Relaxed surfaces of In2GeTe4 (I-4)

Miller indices refer to the conventional cell with roughly a = 6.5 Å, c = 12.7 Å. A slab's termination, or an adsorbate's site, needn't be the most stable one. Unless it was free, the lattice is the bulk crystal's, which may come from another functional.

A (100) slab (3 Ge, 6 In and 12 Te atoms), relaxed in r2SCAN+rVV10 with the first 11 atoms held:
21
Lattice="6.3867 0 0 0 12.4043 0 0 0 24.2998" pbc="T T F"
Te 4.98 1.739 10.449
Te 1.493 4.463 10.363
Te 4.6 7.941 10.657
Te 1.701 10.666 10.743
In 0 0 12.15
In 3.193 3.101 12.15
Ge 0 6.202 12.15
Te 1.787 7.941 13.643
Te 4.686 10.666 13.557
Te 1.407 1.739 13.851
Te 4.894 4.463 13.936
Te 1.167 7.839 7.195
Te 4.492 11.283 7.514
In 6.178 9.606 8.869
Ge 2.905 0.277 9.079
In 2.558 6.812 9.252
In 3.829 6.812 15.047
Ge 3.482 0.277 15.221
In 0.209 9.606 15.431
Te 1.894 11.283 16.786
Te 5.22 7.839 17.105

A (100) slab with H added as an adsorbate (3 Ge, 1 H, 6 In and 12 Te atoms, net moment 1 μB), relaxed in r2SCAN+rVV10 with the first 12 atoms held:
22
Lattice="6.3867 0 0 0 12.4043 0 0 0 24.2998" pbc="T T F"
Te 1.167 7.839 5.945
Te 4.492 11.283 6.264
In 6.178 9.606 7.619
Ge 2.905 0.277 7.829
In 2.558 6.812 8.002
Te 1.493 4.463 9.113
Te 4.98 1.739 9.199
Te 4.6 7.941 9.407
Te 1.701 10.666 9.493
In 0 0 10.9
In 3.193 3.101 10.9
Ge 0 6.202 10.9
Te 1.662 7.88 12.189
Te 4.471 10.783 12.182
Te 1.577 1.601 12.642
Te 4.939 4.61 12.567
In 6.271 9.394 13.94
Ge 3.428 0.098 14.116
In 3.147 6.337 14.146
H 2.091 5.147 14.812
Te 1.627 11.022 15.334
Te 4.871 7.791 15.67

A (100) slab with H added as an adsorbate (3 Ge, 1 H, 6 In and 12 Te atoms, net moment 1 μB), relaxed in r2SCAN+rVV10 with the first 12 atoms held:
22
Lattice="6.3867 0 0 0 12.4043 0 0 0 24.2998" pbc="T T F"
Te 1.167 7.839 5.945
Te 4.492 11.283 6.264
In 6.178 9.606 7.619
Ge 2.905 0.277 7.829
In 2.558 6.812 8.002
Te 1.493 4.463 9.113
Te 4.98 1.739 9.199
Te 4.6 7.941 9.407
Te 1.701 10.666 9.493
In 0 0 10.9
In 3.193 3.101 10.9
Ge 0 6.202 10.9
Te 1.674 7.771 12.239
Te 4.47 10.792 12.19
Te 4.893 4.65 12.561
Te 1.573 1.608 12.655
In 6.372 9.425 13.824
Ge 3.466 0.149 14.092
In 2.676 5.755 14.435
Te 1.704 10.998 15.33
Te 4.817 7.824 15.542
H 3.641 9.037 15.588

A (100) slab with H added as an adsorbate (3 Ge, 1 H, 6 In and 12 Te atoms, net moment 1 μB), relaxed in r2SCAN+rVV10 with the first 12 atoms held:
22
Lattice="6.3867 0 0 0 12.4043 0 0 0 24.2998" pbc="T T F"
Te 1.167 7.839 5.945
Te 4.492 11.283 6.264
In 6.178 9.606 7.619
Ge 2.905 0.277 7.829
In 2.558 6.812 8.002
Te 1.493 4.463 9.113
Te 4.98 1.739 9.199
Te 4.6 7.941 9.407
Te 1.701 10.666 9.493
In 0 0 10.9
In 3.193 3.101 10.9
Ge 0 6.202 10.9
Te 4.762 10.605 12.312
Te 1.66 8.045 12.355
Te 1.349 1.819 12.6
Te 4.864 4.485 12.734
In 3.71 6.837 13.714
Ge 2.965 12.248 13.734
In 0.117 9.535 14.31
H 3.962 0.806 14.445
Te 1.739 11.194 15.763
Te 5.028 7.783 15.872

A (100) slab with H added as an adsorbate (3 Ge, 1 H, 6 In and 12 Te atoms, net moment 1 μB), relaxed in r2SCAN+rVV10 with the first 12 atoms held:
22
Lattice="6.3867 0 0 0 12.4043 0 0 0 24.2998" pbc="T T F"
Te 1.167 7.839 5.945
Te 4.492 11.283 6.264
In 6.178 9.606 7.619
Ge 2.905 0.277 7.829
In 2.558 6.812 8.002
Te 1.493 4.463 9.113
Te 4.98 1.739 9.199
Te 4.6 7.941 9.407
Te 1.701 10.666 9.493
In 0 0 10.9
In 3.193 3.101 10.9
Ge 0 6.202 10.9
H 5.7 5.204 11.939
Te 4.455 10.8 12.219
Te 1.585 7.924 12.261
Te 1.453 1.61 12.594
Te 4.226 4.031 13.37
In 3.43 6.612 13.873
Ge 3.369 0.221 14.07
In 6.263 9.585 14.058
Te 1.713 11.076 15.436
Te 4.958 7.814 15.752

A (100) slab (3 Ge, 6 In and 12 Te atoms), relaxed in r2SCAN+rVV10 with the first 12 atoms held:
21
Lattice="6.3867 0 0 0 12.4043 0 0 0 24.2998" pbc="T T F"
Te 1.167 7.839 5.945
Te 4.492 11.283 6.264
In 6.178 9.606 7.619
Ge 2.905 0.277 7.829
In 2.558 6.812 8.002
Te 1.493 4.463 9.113
Te 4.98 1.739 9.199
Te 4.6 7.941 9.407
Te 1.701 10.666 9.493
In 0 0 10.9
In 3.193 3.101 10.9
Ge 0 6.202 10.9
Te 1.617 8.136 12.193
Te 4.508 10.863 12.31
Te 1.529 1.634 12.631
Te 4.763 4.495 12.796
In 3.598 6.873 13.623
Ge 3.45 0.293 14.15
In 0.008 9.672 14.107
Te 1.756 11.212 15.541
Te 5 7.874 15.699
